Relaxed point defects in Zr3Au4Sn4 (P-43m)

Each is one defect in a periodic cell, named by the atoms that it adds and removes. Nearby atoms may have rearranged, and its site needn't be the most stable one. Unless it was free, the lattice is the bulk crystal's, which may come from another functional.

One Sn vacancy (Au24Sn23Zr18), relaxed in r2SCAN:
65
Lattice="-6.4394 -6.4394 6.4394 -6.4394 6.4394 6.4394 6.4394 0 -25.7575" pbc="T T T"
Sn 3.223 3.207 -22.523
Au 1.621 4.812 -20.936
Sn 3.134 -0.024 -19.308
Sn 0.004 3.207 -19.315
Au 1.65 1.64 -17.67
Au -1.617 4.814 -17.697
Sn 0.015 -0.027 -16.186
Zr -0.009 -3.245 -16.102
Zr 3.22 -0.023 -16.098
Sn -3.202 3.206 -16.094
Zr 0.012 3.245 -16.094
Au -1.65 -4.854 -14.469
Au -1.584 1.58 -14.533
Au 1.569 -1.579 -14.444
Sn 0 -3.294 -12.878
Zr -3.213 -3.195 -12.868
Sn -3.225 0.02 -12.872
Sn 0 3.146 -12.879
Zr -3.223 3.192 -12.901
Au -1.606 -1.591 -11.272
Au -1.569 4.86 -11.313
Au -4.755 1.749 -11.199
Sn -3.22 -3.166 -9.659
Zr -0.012 -3.194 -9.664
Sn -6.43 0.021 -9.667
Sn -0.009 0.021 -9.651
Zr -3.22 0.136 -9.659
Zr 0.009 3.194 -9.656
Au -1.65 -4.8 -8.088
Au -1.685 1.749 -8.119
Au -4.833 -1.591 -8.046
Zr -3.226 -3.195 -6.451
Sn -3.214 0.02 -6.446
Zr -3.216 3.192 -6.417
Au -4.789 -4.854 -4.85
Au -1.621 -1.627 -4.822
Au -4.856 1.58 -4.785
Sn -3.223 -3.233 -3.235
Zr -3.216 -0.015 -3.224
Sn 0 -0.009 -3.22
Sn -3.237 3.206 -3.225
Sn -6.454 -0.027 -3.132
Au -4.798 -1.644 -1.617
Au -1.628 1.616 -1.626
Au -4.823 4.814 -1.621
Sn -6.438 -3.211 0.004
Zr -3.216 -3.231 0.008
Sn -9.573 -0.024 -0.01
Sn -3.22 -0.009 0
Sn -6.443 3.207 -0.003
Zr -3.223 3.209 -0.008
Au -4.812 -4.823 1.626
Au -8.056 -1.637 1.645
Au -4.813 1.622 1.627
Zr -6.439 -3.238 3.22
Zr -9.664 -0.011 3.227
Sn -6.439 -0.004 3.22
Zr -3.215 -0.011 3.212
Zr -6.439 3.218 3.22
Au -4.823 -1.637 4.795
Au -8.065 1.622 4.812
Sn -6.441 -3.211 6.436
Sn -9.658 -0.009 6.439
Au -8.081 -1.644 8.056
Zr -9.663 -0.015 9.663
